Relaxed structures from a DFT study of Ti at the Σ7 (111) twist grain boundary in fcc Cu

They can include metastable forms and reference structures, such as a clean host or a free molecule. Learned potentials proposed many of the starting structures, and made any amorphous part.

A periodic cell (Cu272Ti), relaxed in r2SCAN with the first 42 atoms held:
273
Lattice="10.0342 5.7932 0 -10.0342 5.7932 0 0.9193 1.8469 27.0566" pbc="T T T"
Cu -2.649 2.04 0.041
Cu -4.966 2.892 0.038
Cu 1.723 2.892 0.038
Cu -0.711 3.716 0.015
Cu 5.978 3.716 0.015
Cu -7.898 6.226 0.034
Cu -1.209 6.226 0.034
Cu 5.481 6.226 0.034
Cu -5.994 7.833 0.041
Cu 0.696 7.833 0.041
Cu -1.621 8.685 0.038
Cu 2.634 9.509 0.015
Cu -0.296 1.278 0.087
Cu -3.052 4.601 0.088
Cu 3.637 4.601 0.088
Cu -5.489 5.315 0.107
Cu 1.201 5.315 0.107
Cu 7.89 5.315 0.107
Cu -3.64 7.071 0.087
Cu 3.049 7.071 0.087
Cu 0.293 10.394 0.088
Cu 1.228 2.668 24.914
Cu -2.705 5.989 24.91
Cu 3.984 5.988 24.91
Cu -4.551 7.746 24.891
Cu 2.138 7.746 24.891
Cu 8.828 7.746 24.891
Cu -2.117 8.461 24.914
Cu 4.572 8.461 24.914
Cu 0.64 11.782 24.91
Cu 3.565 3.552 24.982
Cu -0.69 4.374 24.962
Cu -5.063 5.232 24.956
Cu 1.626 5.232 24.956
Cu -6.964 6.836 24.963
Cu -0.274 6.836 24.963
Cu 6.415 6.836 24.963
Cu 0.22 9.345 24.982
Cu 6.91 9.345 24.982
Cu -4.034 10.167 24.962
Cu 2.655 10.167 24.962
Cu -1.718 11.024 24.956
Cu 2.637 1.788 2.12
Cu 0.255 2.631 2.11
Cu -2.134 3.432 2.104
Cu 4.555 3.435 2.109
Cu -4.513 4.266 2.13
Cu 2.174 4.265 2.135
Cu -6.935 5.1 2.115
Cu -0.244 5.097 2.115
Cu 6.442 5.097 2.115
Cu -9.31 5.943 2.129
Cu -2.621 5.943 2.13
Cu 4.068 5.943 2.129
Cu 8.362 6.749 2.133
Cu -5.017 6.751 2.133
Cu 1.672 6.751 2.132
Cu -0.707 7.58 2.117
Cu 5.98 7.582 2.115
Cu -3.09 8.426 2.11
Cu 3.599 8.425 2.111
Cu 1.212 9.229 2.106
Cu -1.172 10.059 2.132
Cu 1.209 1.516 4.183
Cu -1.178 2.338 4.18
Cu -3.565 3.164 4.184
Cu 3.124 3.163 4.188
Cu -5.954 4 4.172
Cu 0.731 3.995 4.183
Cu -1.662 4.813 4.169
Cu 5.025 4.821 4.18
Cu 2.641 5.649 4.19
Cu 9.331 5.65 4.186
Cu -4.046 5.651 4.189
Cu -6.439 6.477 4.186
Cu 0.249 6.473 4.182
Cu 6.933 6.478 4.174
Cu -2.136 7.31 4.18
Cu 4.551 7.31 4.183
Cu -4.522 8.134 4.181
Cu 2.166 8.133 4.178
Cu -0.221 8.957 4.178
Cu -2.615 9.79 4.18
Cu 1.683 10.615 4.177
Cu -0.221 1.231 6.247
Cu -2.612 2.059 6.244
Cu 1.69 2.885 6.25
Cu -0.701 3.712 6.244
Cu -3.088 4.541 6.244
Cu 3.596 4.543 6.25
Cu -5.475 5.376 6.248
Cu 7.891 5.383 6.228
Cu -7.866 6.198 6.246
Cu -1.184 6.185 6.224
Cu 5.505 6.201 6.243
Cu -3.565 7.032 6.247
Cu 3.118 7.03 6.247
Cu 0.733 7.852 6.239
Cu -1.657 8.683 6.239
Cu 5.033 8.685 6.243
Cu -4.046 9.514 6.247
Cu 2.656 9.515 6.225
Cu 0.256 10.336 6.238
Cu 1.209 5.37 6.251
Cu -5.953 7.856 6.251
Cu 0.254 2.609 8.311
Cu -2.135 3.437 8.309
Cu 4.556 3.44 8.316
Cu -4.518 4.263 8.307
Cu 2.166 4.261 8.313
Cu -6.9 5.098 8.307
Cu -0.219 5.087 8.305
Cu 6.465 5.103 8.307
Cu -2.613 5.915 8.299
Cu 4.075 5.923 8.304
Cu -4.991 6.754 8.315
Cu 1.69 6.755 8.318
Cu 8.379 6.757 8.307
Cu -7.385 7.572 8.313
Cu -0.704 7.554 8.284
Cu 5.991 7.577 8.306
Cu -3.086 8.41 8.315
Cu 3.606 8.409 8.304
Cu 1.228 9.236 8.288
Cu -1.19 10.071 8.284
Cu 0.734 11.708 8.309
Cu 1.214 1.509 10.364
Cu -1.183 2.368 10.384
Cu -3.568 3.148 10.384
Cu 3.121 3.148 10.39
Cu 0.741 3.968 10.38
Cu -1.649 4.825 10.36
Cu 5.023 4.831 10.365
Cu -4.057 5.611 10.366
Cu 2.645 5.622 10.369
Cu 0.278 6.43 10.383
Cu -6.394 6.488 10.382
Cu 6.974 6.48 10.378
Cu -2.182 7.286 10.362
Cu 4.574 7.296 10.358
Cu -4.526 8.145 10.392
Cu 2.198 8.11 10.388
Ti -0.231 8.945 10.415
Cu -2.643 9.809 10.382
Cu 4.082 9.775 10.374
Cu 1.735 10.629 10.372
Cu -0.69 11.466 10.364
Cu -3.017 4.506 12.416
Cu 3.673 4.503 12.421
Cu -7.84 6.275 12.401
Cu -1.157 6.266 12.385
Cu 5.538 6.253 12.392
Cu -3.617 6.961 12.413
Cu 3.101 6.959 12.405
Cu 9.778 6.991 12.404
Cu 1.649 2.898 12.462
Cu -0.673 3.744 12.459
Cu -5.454 5.337 12.466
Cu 1.246 5.343 12.479
Cu 7.949 5.332 12.467
Cu 0.761 7.846 12.53
Cu -5.952 7.859 12.486
Cu 7.43 7.855 12.482
Cu -1.731 8.667 12.509
Cu 4.994 8.678 12.455
Cu -4.026 9.532 12.465
Cu 2.673 9.521 12.461
Cu 0.361 10.342 12.472
Cu 2.616 2.378 14.605
Cu -1.754 3.246 14.588
Cu 0.676 4.062 14.578
Cu -3.676 4.949 14.636
Cu 3.011 4.944 14.639
Cu -5.524 6.571 14.594
Cu 1.17 6.559 14.63
Cu 7.853 6.574 14.594
Cu -0.722 8.174 14.625
Cu 5.962 8.176 14.601
Cu -5.098 9.037 14.592
Cu 1.595 9.04 14.608
Cu -2.677 9.867 14.592
Cu 4.025 9.862 14.572
Cu 0.249 1.622 14.658
Cu -1.25 5.663 14.659
Cu 5.435 5.669 14.664
Cu -3.095 7.426 14.662
Cu 3.59 7.428 14.656
Cu -0.347 10.732 14.675
Cu 2.086 11.457 14.668
Cu -0.283 2.988 16.673
Cu 2.106 3.791 16.669
Cu -2.202 4.62 16.694
Cu 4.489 4.621 16.693
Cu -6.475 5.454 16.675
Cu 0.212 5.45 16.684
Cu 6.905 5.457 16.68
Cu -4.099 6.292 16.692
Cu 2.599 6.293 16.7
Cu 9.278 6.3 16.7
Cu -8.39 7.108 16.701
Cu -1.701 7.103 16.699
Cu 4.99 7.108 16.695
Cu -6.008 7.934 16.679
Cu 0.684 7.936 16.693
Cu 7.371 7.939 16.68
Cu -3.63 8.78 16.681
Cu 3.065 8.784 16.678
Cu -1.243 9.58 16.688
Cu 5.452 9.585 16.666
Cu 1.142 10.414 16.704
Cu 1.16 2.706 18.746
Cu -3.143 3.527 18.749
Cu 3.547 3.526 18.748
Cu -0.75 4.359 18.748
Cu 5.941 4.36 18.746
Cu -5.047 5.183 18.746
Cu 1.644 5.185 18.745
Cu -4.573 7.67 18.746
Cu 2.12 7.673 18.75
Cu 8.807 7.675 18.748
Cu 4.506 8.498 18.744
Cu 2.596 10.153 18.748
Cu -2.661 6.011 18.753
Cu 4.033 6.012 18.756
Cu -6.958 6.838 18.751
Cu -0.269 6.838 18.754
Cu 6.421 6.84 18.75
Cu -2.186 8.494 18.751
Cu 0.203 9.319 18.759
Cu -1.701 10.978 18.751
Cu 0.684 11.806 18.757
Cu -1.704 3.257 20.814
Cu 0.69 4.091 20.809
Cu -3.612 4.912 20.816
Cu 3.078 4.912 20.816
Cu -1.226 5.736 20.814
Cu 5.467 5.736 20.815
Cu -5.528 6.571 20.811
Cu 1.163 6.571 20.811
Cu 7.851 6.572 20.811
Cu -3.138 7.395 20.808
Cu 3.554 7.397 20.808
Cu 10.243 7.397 20.808
Cu -7.441 8.224 20.816
Cu -0.751 8.224 20.82
Cu 5.939 8.224 20.816
Cu -5.048 9.049 20.812
Cu 1.643 9.05 20.816
Cu -2.655 9.883 20.812
Cu 4.035 9.882 20.811
Cu -0.266 10.705 20.821
Cu 2.12 11.53 20.815
Cu -0.25 2.996 22.862
Cu 2.131 3.825 22.889
Cu -2.168 4.628 22.887
Cu 4.521 4.628 22.886
Cu 0.213 5.474 22.878
Cu 6.904 5.474 22.878
Cu -4.096 6.302 22.865
Cu 2.594 6.303 22.865
Cu -8.39 7.111 22.87
Cu -1.701 7.111 22.869
Cu 4.989 7.111 22.869
Cu -6.013 7.956 22.882
Cu 0.677 7.956 22.883
Cu 7.366 7.956 22.883
Cu -3.595 8.788 22.864
Cu 3.095 8.788 22.864
Cu -1.214 9.619 22.89
Cu 5.476 9.618 22.889
Cu 1.177 10.421 22.889
Cu 3.558 11.267 22.877
Cu -0.751 12.096 22.865

A periodic cell (Cu272Ti), relaxed in r2SCAN with the first 42 atoms held:
273
Lattice="10.0342 5.7932 0 -10.0342 5.7932 0 0.9193 1.8469 27.0566" pbc="T T T"
Cu -2.649 2.04 0.041
Cu -4.966 2.892 0.038
Cu 1.723 2.892 0.038
Cu -0.711 3.716 0.015
Cu 5.978 3.716 0.015
Cu -7.898 6.226 0.034
Cu -1.209 6.226 0.034
Cu 5.481 6.226 0.034
Cu -5.994 7.833 0.041
Cu 0.696 7.833 0.041
Cu -1.621 8.685 0.038
Cu 2.634 9.509 0.015
Cu -0.296 1.278 0.087
Cu -3.052 4.601 0.088
Cu 3.637 4.601 0.088
Cu -5.489 5.315 0.107
Cu 1.201 5.315 0.107
Cu 7.89 5.315 0.107
Cu -3.64 7.071 0.087
Cu 3.049 7.071 0.087
Cu 0.293 10.394 0.088
Cu 1.228 2.668 24.914
Cu -2.705 5.989 24.91
Cu 3.984 5.988 24.91
Cu -4.551 7.746 24.891
Cu 2.138 7.746 24.891
Cu 8.828 7.746 24.891
Cu -2.117 8.461 24.914
Cu 4.572 8.461 24.914
Cu 0.64 11.782 24.91
Cu 3.565 3.552 24.982
Cu -0.69 4.374 24.962
Cu -5.063 5.232 24.956
Cu 1.626 5.232 24.956
Cu -6.964 6.836 24.963
Cu -0.274 6.836 24.963
Cu 6.415 6.836 24.963
Cu 0.22 9.345 24.982
Cu 6.91 9.345 24.982
Cu -4.034 10.167 24.962
Cu 2.655 10.167 24.962
Cu -1.718 11.024 24.956
Cu 2.629 1.787 2.117
Cu 0.246 2.632 2.111
Cu -2.142 3.436 2.108
Cu 4.549 3.436 2.107
Cu -4.524 4.266 2.133
Cu 2.166 4.265 2.134
Cu -6.942 5.098 2.113
Cu -0.255 5.1 2.11
Cu 6.437 5.099 2.116
Cu -9.318 5.943 2.129
Cu -2.629 5.943 2.13
Cu 4.061 5.943 2.129
Cu 1.664 6.748 2.128
Cu -5.024 6.751 2.13
Cu 8.354 6.75 2.134
Cu -0.712 7.581 2.116
Cu 5.976 7.579 2.121
Cu -3.097 8.428 2.11
Cu 3.594 8.425 2.111
Cu 1.204 9.229 2.108
Cu -1.178 10.06 2.134
Cu 1.193 1.518 4.181
Cu -1.195 2.341 4.182
Cu -3.581 3.163 4.185
Cu 3.109 3.164 4.18
Cu -5.974 3.997 4.18
Cu 0.71 4.002 4.172
Cu -1.678 4.822 4.18
Cu 5.014 4.821 4.18
Cu 2.628 5.649 4.189
Cu -4.062 5.651 4.187
Cu 9.318 5.652 4.191
Cu -6.454 6.476 4.179
Cu 0.235 6.476 4.184
Cu 6.925 6.476 4.189
Cu -2.145 7.314 4.172
Cu 4.539 7.309 4.183
Cu -4.537 8.135 4.177
Cu 2.152 8.127 4.169
Cu -0.234 8.958 4.184
Cu -2.627 9.794 4.183
Cu 1.669 10.615 4.177
Cu -0.243 1.24 6.249
Cu 1.658 2.901 6.227
Cu -0.727 3.72 6.245
Cu -3.116 4.545 6.248
Cu 3.579 4.54 6.246
Cu -5.5 5.371 6.24
Cu 1.188 5.372 6.245
Cu -7.891 6.201 6.237
Cu -1.201 6.203 6.24
Cu 5.49 6.197 6.247
Cu -3.575 7.034 6.225
Cu 3.102 7.024 6.244
Cu -5.975 7.855 6.238
Cu 0.714 7.854 6.245
Cu -1.674 8.688 6.245
Cu 5.009 8.682 6.249
Cu -4.066 9.512 6.245
Cu 2.617 9.498 6.224
Cu 0.236 10.34 6.249
Cu 7.882 5.376 6.253
Cu 7.399 7.856 6.251
Cu 0.22 2.622 8.309
Cu -2.167 3.442 8.315
Cu 4.525 3.434 8.315
Cu -4.554 4.267 8.317
Cu 2.136 4.27 8.306
Cu -6.942 5.076 8.283
Cu -0.247 5.101 8.305
Cu 6.445 5.096 8.311
Cu -2.63 5.924 8.298
Cu 4.051 5.917 8.304
Cu -5.006 6.756 8.286
Cu 1.664 6.751 8.31
Cu 8.356 6.755 8.316
Cu -7.429 7.589 8.285
Cu -0.724 7.577 8.307
Cu 5.961 7.575 8.313
Cu -3.112 8.413 8.305
Cu 3.567 8.399 8.306
Cu 1.179 9.227 8.308
Cu -1.201 10.06 8.312
Cu 0.713 11.719 8.311
Cu 1.138 1.538 10.373
Cu -1.238 2.355 10.389
Cu -3.612 3.142 10.391
Cu 3.088 3.191 10.383
Cu 0.71 4 10.373
Cu -1.654 4.816 10.362
Cu 5.019 4.821 10.365
Cu -4.038 5.604 10.366
Cu 2.612 5.658 10.363
Ti -6.452 6.467 10.412
Cu 0.239 6.477 10.379
Cu 6.928 6.476 10.384
Cu -2.178 7.3 10.357
Cu 4.515 7.282 10.362
Cu 2.12 8.142 10.386
Cu -4.527 8.159 10.386
Cu -0.281 8.926 10.383
Cu 4.046 9.741 10.383
Cu -2.625 9.802 10.379
Cu 1.628 10.597 10.366
Cu -0.731 11.436 10.37
Cu -3.051 4.499 12.416
Cu 3.628 4.519 12.41
Cu -1.217 6.26 12.392
Cu 5.472 6.261 12.396
Cu -3.661 6.978 12.402
Cu 3.037 6.987 12.411
Cu 9.7 6.981 12.42
Cu 0.257 10.287 12.409
Cu 1.616 2.891 12.464
Cu -0.703 3.744 12.455
Cu -5.467 5.328 12.515
Cu 1.199 5.35 12.462
Cu 7.874 5.344 12.467
Cu -7.968 6.264 12.451
Cu -5.991 7.88 12.527
Cu 0.701 7.86 12.483
Cu 7.383 7.857 12.488
Cu -1.743 8.675 12.462
Cu 4.954 8.673 12.47
Cu -4.056 9.542 12.468
Cu 2.636 9.558 12.459
Cu 0.296 1.62 14.649
Cu 2.64 2.39 14.617
Cu -1.725 3.238 14.593
Cu 0.703 4.066 14.57
Cu 3.046 4.941 14.65
Cu -5.487 6.579 14.615
Cu 1.201 6.574 14.591
Cu 7.897 6.574 14.594
Cu -3.056 7.421 14.64
Cu 3.63 7.414 14.648
Cu -0.703 8.18 14.596
Cu 5.988 8.18 14.602
Cu -5.066 9.044 14.623
Cu 1.617 9.03 14.596
Cu 4.049 9.845 14.598
Cu -2.635 9.859 14.577
Cu -3.643 4.943 14.656
Cu -1.213 5.663 14.662
Cu 5.483 5.665 14.666
Cu -0.286 10.743 14.651
Cu 2.154 11.45 14.704
Cu -0.255 2.986 16.67
Cu 2.131 3.793 16.675
Cu -2.167 4.619 16.699
Cu 4.517 4.626 16.706
Cu -6.437 5.451 16.698
Cu 0.244 5.452 16.672
Cu 6.935 5.451 16.675
Cu -4.064 6.298 16.693
Cu 2.62 6.297 16.689
Cu 9.311 6.296 16.696
Cu -8.362 7.105 16.705
Cu -1.672 7.105 16.692
Cu 5.016 7.106 16.693
Cu -5.983 7.937 16.692
Cu 0.705 7.933 16.68
Cu 7.399 7.935 16.679
Cu -3.597 8.779 16.677
Cu 3.086 8.777 16.679
Cu -1.21 9.583 16.669
Cu 5.482 9.582 16.678
Cu 1.172 10.408 16.708
Cu 1.181 2.703 18.745
Cu -0.724 4.358 18.748
Cu 5.963 4.359 18.747
Cu 1.664 5.186 18.745
Cu -0.247 6.836 18.748
Cu 6.443 6.837 18.748
Cu -4.55 7.672 18.749
Cu 2.137 7.671 18.746
Cu 8.829 7.672 18.746
Cu -2.163 8.495 18.744
Cu 4.526 8.496 18.744
Cu -1.68 10.977 18.746
Cu -3.119 3.525 18.751
Cu 3.567 3.527 18.753
Cu -5.02 5.185 18.753
Cu -2.637 6.012 18.753
Cu 4.05 6.015 18.757
Cu -6.937 6.838 18.759
Cu 0.222 9.317 18.752
Cu 2.618 10.151 18.754
Cu 0.706 11.804 18.759
Cu -1.689 3.256 20.813
Cu 0.707 4.089 20.81
Cu -3.595 4.911 20.819
Cu 3.092 4.913 20.817
Cu -1.21 5.736 20.813
Cu 5.479 5.736 20.814
Cu -5.512 6.571 20.814
Cu 1.176 6.571 20.812
Cu 7.866 6.57 20.811
Cu -3.121 7.396 20.807
Cu 3.567 7.399 20.808
Cu 10.257 7.396 20.808
Cu -7.427 8.224 20.818
Cu -0.737 8.222 20.815
Cu 5.953 8.224 20.814
Cu -5.034 9.049 20.814
Cu 1.655 9.049 20.814
Cu -2.64 9.881 20.809
Cu 4.051 9.882 20.812
Cu -0.253 10.704 20.818
Cu 2.135 11.529 20.819
Cu -0.243 2.995 22.862
Cu 2.139 3.825 22.89
Cu -2.16 4.628 22.888
Cu 4.529 4.628 22.887
Cu 0.221 5.473 22.877
Cu 6.91 5.473 22.877
Cu -4.087 6.303 22.865
Cu 2.602 6.303 22.865
Cu -8.383 7.112 22.87
Cu -1.693 7.111 22.869
Cu 4.997 7.112 22.868
Cu -6.006 7.956 22.884
Cu 0.683 7.956 22.883
Cu 7.373 7.956 22.882
Cu -3.588 8.788 22.863
Cu 3.102 8.789 22.864
Cu -1.207 9.617 22.888
Cu 5.484 9.618 22.89
Cu 1.184 10.421 22.888
Cu 3.566 11.267 22.879
Cu -0.743 12.096 22.866

A periodic cell (Cu272Ti), relaxed in r2SCAN with the first 42 atoms held:
273
Lattice="10.0342 5.7932 0 -10.0342 5.7932 0 0.9193 1.8469 27.0566" pbc="T T T"
Cu -2.649 2.04 0.041
Cu -4.966 2.892 0.038
Cu 1.723 2.892 0.038
Cu -0.711 3.716 0.015
Cu 5.978 3.716 0.015
Cu -7.898 6.226 0.034
Cu -1.209 6.226 0.034
Cu 5.481 6.226 0.034
Cu -5.994 7.833 0.041
Cu 0.696 7.833 0.041
Cu -1.621 8.685 0.038
Cu 2.634 9.509 0.015
Cu -0.296 1.278 0.087
Cu -3.052 4.601 0.088
Cu 3.637 4.601 0.088
Cu -5.489 5.315 0.107
Cu 1.201 5.315 0.107
Cu 7.89 5.315 0.107
Cu -3.64 7.071 0.087
Cu 3.049 7.071 0.087
Cu 0.293 10.394 0.088
Cu 1.228 2.668 24.914
Cu -2.705 5.989 24.91
Cu 3.984 5.988 24.91
Cu -4.551 7.746 24.891
Cu 2.138 7.746 24.891
Cu 8.828 7.746 24.891
Cu -2.117 8.461 24.914
Cu 4.572 8.461 24.914
Cu 0.64 11.782 24.91
Cu 3.565 3.552 24.982
Cu -0.69 4.374 24.962
Cu -5.063 5.232 24.956
Cu 1.626 5.232 24.956
Cu -6.964 6.836 24.963
Cu -0.274 6.836 24.963
Cu 6.415 6.836 24.963
Cu 0.22 9.345 24.982
Cu 6.91 9.345 24.982
Cu -4.034 10.167 24.962
Cu 2.655 10.167 24.962
Cu -1.718 11.024 24.956
Cu 2.63 1.787 2.118
Cu 0.248 2.632 2.111
Cu -2.141 3.436 2.107
Cu 4.548 3.435 2.108
Cu -4.524 4.266 2.132
Cu 2.166 4.266 2.134
Cu -6.942 5.097 2.114
Cu -0.253 5.098 2.113
Cu 6.437 5.098 2.114
Cu -9.318 5.943 2.129
Cu -2.628 5.944 2.129
Cu 4.061 5.943 2.128
Cu -5.025 6.751 2.132
Cu 1.666 6.751 2.131
Cu 8.354 6.751 2.131
Cu -0.714 7.58 2.119
Cu 5.975 7.58 2.119
Cu -3.097 8.426 2.111
Cu 3.593 8.425 2.111
Cu 1.203 9.229 2.107
Cu -1.179 10.06 2.134
Cu 1.193 1.517 4.181
Cu -1.193 2.34 4.179
Cu -3.58 3.164 4.181
Cu 3.109 3.163 4.183
Cu -5.973 3.998 4.18
Cu 0.716 3.998 4.18
Cu -1.676 4.821 4.178
Cu 5.013 4.821 4.177
Cu 2.628 5.65 4.187
Cu -4.062 5.65 4.187
Cu 9.316 5.651 4.188
Cu -6.455 6.474 4.182
Cu 0.236 6.474 4.182
Cu 6.925 6.475 4.183
Cu -2.151 7.311 4.182
Cu 4.539 7.31 4.181
Cu -4.538 8.133 4.179
Cu 2.151 8.134 4.177
Cu -0.236 8.957 4.182
Cu -2.629 9.791 4.182
Cu 1.668 10.614 4.178
Cu -0.245 1.236 6.244
Cu 1.665 2.889 6.244
Cu -0.723 3.718 6.241
Cu -3.111 4.543 6.243
Cu 3.578 4.542 6.243
Cu -5.499 5.373 6.245
Cu 1.19 5.372 6.245
Cu 7.879 5.373 6.247
Cu -7.891 6.2 6.242
Cu -1.199 6.201 6.24
Cu 5.489 6.199 6.241
Cu -3.589 7.03 6.244
Cu 3.1 7.029 6.239
Cu -5.978 7.853 6.244
Cu 0.712 7.854 6.243
Cu 7.401 7.855 6.244
Cu -1.678 8.683 6.245
Cu 5.012 8.683 6.241
Cu -4.068 9.511 6.242
Cu 2.621 9.512 6.239
Cu 0.232 10.338 6.242
Cu 0.222 2.615 8.307
Cu -2.161 3.439 8.31
Cu 4.526 3.437 8.307
Cu -4.548 4.262 8.303
Cu 2.139 4.26 8.305
Cu -6.936 5.098 8.301
Cu -0.245 5.096 8.304
Cu 6.443 5.097 8.305
Cu -2.635 5.924 8.297
Cu 4.049 5.922 8.296
Cu -5.025 6.752 8.308
Cu 1.664 6.752 8.304
Cu 8.353 6.753 8.308
Cu -7.418 7.576 8.306
Cu -0.727 7.575 8.308
Cu 5.962 7.574 8.306
Cu -3.121 8.409 8.307
Cu 3.569 8.409 8.298
Cu 1.18 9.235 8.302
Cu -1.206 10.058 8.307
Cu 0.705 11.717 8.301
Cu -4.066 5.634 10.35
Cu 2.613 5.627 10.349
Cu 4.512 7.306 10.348
Cu 1.168 1.514 10.358
Cu -1.214 2.343 10.386
Cu -3.601 3.146 10.375
Cu 3.086 3.148 10.38
Cu 0.704 3.989 10.372
Cu -1.675 4.821 10.358
Cu 5.013 4.82 10.351
Cu -6.452 6.478 10.368
Cu 0.241 6.471 10.372
Cu 6.929 6.474 10.377
Cu -2.175 7.307 10.359
Cu -4.56 8.137 10.383
Cu 2.126 8.142 10.364
Cu -0.261 8.942 10.372
Cu -2.641 9.787 10.373
Cu 4.051 9.785 10.36
Cu 1.669 10.619 10.355
Cu -0.731 11.427 10.358
Cu -3.065 4.499 12.398
Cu 3.627 4.511 12.398
Cu -5.488 5.359 12.423
Cu -7.901 6.259 12.392
Cu -1.216 6.254 12.386
Cu 5.468 6.26 12.383
Cu -3.647 6.975 12.405
Cu 3.028 6.981 12.368
Cu 9.734 6.97 12.408
Cu 4.963 8.678 12.44
Cu -4.051 9.539 12.448
Cu 2.645 9.535 12.429
Cu 0.281 10.293 12.392
Cu 1.615 2.885 12.459
Cu -0.704 3.74 12.453
Cu 1.195 5.343 12.458
Cu 7.885 5.348 12.458
Cu 0.693 7.849 12.459
Cu -5.988 7.86 12.473
Cu 7.394 7.855 12.48
Cu -1.729 8.68 12.455
Cu 1.591 9.046 14.54
Cu 4.079 9.868 14.521
Cu 0.294 1.624 14.641
Cu 2.647 2.372 14.593
Cu -1.723 3.243 14.591
Cu 0.713 4.065 14.568
Cu 3.053 4.924 14.64
Cu -3.623 4.956 14.638
Cu -5.475 6.574 14.574
Cu 1.227 6.584 14.586
Cu 7.894 6.578 14.588
Cu -3.049 7.42 14.636
Cu 3.671 7.373 14.586
Cu -0.705 8.173 14.588
Cu 5.993 8.182 14.591
Cu -5.067 9.022 14.584
Cu -2.635 9.854 14.563
Cu -0.305 10.747 14.632
Cu 5.499 5.642 14.651
Cu -1.191 5.665 14.659
Cu 2.147 11.445 14.667
Ti 3.083 8.775 16.636
Cu -0.251 2.986 16.669
Cu 2.133 3.763 16.667
Cu -2.145 4.628 16.694
Cu 4.528 4.623 16.687
Cu 0.254 5.446 16.674
Cu 6.955 5.439 16.67
Cu -6.441 5.494 16.669
Cu -4.073 6.301 16.682
Cu 2.626 6.251 16.686
Cu 9.294 6.312 16.685
Cu -8.367 7.1 16.694
Cu -1.696 7.095 16.689
Cu 5.052 7.091 16.679
Cu 0.672 7.91 16.671
Cu 7.401 7.944 16.679
Cu -5.975 7.959 16.672
Cu -3.599 8.779 16.662
Cu -1.212 9.574 16.659
Cu 5.515 9.607 16.663
Cu 1.131 10.431 16.691
Cu 1.18 2.704 18.744
Cu 3.569 3.531 18.744
Cu -0.729 4.355 18.748
Cu 5.965 4.36 18.741
Cu -5.029 5.179 18.737
Cu 1.66 5.176 18.747
Cu 4.05 6.017 18.744
Cu -6.938 6.846 18.749
Cu -0.256 6.829 18.749
Cu 6.449 6.835 18.746
Cu -4.553 7.671 18.74
Cu 8.832 7.671 18.746
Cu -2.163 8.493 18.738
Cu 0.228 9.316 18.741
Cu -1.675 10.975 18.74
Cu -3.115 3.525 18.75
Cu -2.644 6.008 18.75
Cu 2.124 7.653 18.768
Cu 4.544 8.49 18.763
Cu 2.611 10.17 18.768
Cu 0.703 11.811 18.755
Cu -1.689 3.253 20.813
Cu 0.704 4.089 20.81
Cu -3.6 4.91 20.813
Cu 3.093 4.915 20.813
Cu -1.215 5.734 20.813
Cu 5.481 5.737 20.809
Cu -5.515 6.572 20.806
Cu 1.166 6.559 20.828
Cu 7.869 6.567 20.808
Cu -3.125 7.395 20.801
Cu 3.568 7.396 20.811
Cu 10.259 7.396 20.806
Cu -7.424 8.228 20.813
Cu -0.737 8.221 20.81
Cu 5.965 8.221 20.831
Cu 1.655 9.048 20.818
Cu -5.032 9.052 20.807
Cu -2.638 9.88 20.804
Cu 4.05 9.883 20.814
Cu -0.25 10.702 20.813
Cu 2.132 11.542 20.831
Cu -0.243 2.994 22.86
Cu 2.139 3.826 22.887
Cu -2.162 4.627 22.885
Cu 4.529 4.628 22.885
Cu 0.216 5.469 22.886
Cu 6.911 5.471 22.875
Cu -4.088 6.303 22.863
Cu 2.601 6.303 22.866
Cu -8.382 7.117 22.876
Cu -1.695 7.111 22.867
Cu 4.997 7.11 22.869
Cu -6.005 7.957 22.88
Cu 0.682 7.955 22.883
Cu 7.378 7.952 22.89
Cu -3.588 8.788 22.859
Cu 3.102 8.788 22.865
Cu -1.206 9.617 22.886
Cu 5.484 9.617 22.89
Cu 1.184 10.421 22.887
Cu 3.566 11.267 22.878
Cu -0.742 12.095 22.862
